Relaxed crystal structures

K2O (P63/mmc), relaxed in r2SCAN:
{"group": "P6_3/mmc", "cell": {"a": 4.469, "c": 6.69}, "sites": [["K", "2a", 0, 0, 0], ["K", "2d", "1/3", "2/3", 0.75], ["O", "2c", "1/3", "2/3", 0.25]]}

K2O (Fddd), relaxed in r2SCAN:
{"group": "Fddd", "origin": 1, "cell": {"a": 12.319, "b": 3.811, "c": 10.97}, "sites": [["K", "16e", 0.3611, 0, 0], ["O", "8a", 0, 0, 0]]}

K2O (Pnma), relaxed in PBEsol:
{"group": "Pnma", "cell": {"a": 6.782, "b": 4.289, "c": 8.119}, "sites": [["K", "4c", 0.3603, 0.25, 0.4139], ["K", "4c", 0.9942, 0.25, 0.6585], ["O", "4c", 0.2548, 0.25, 0.0951]]}
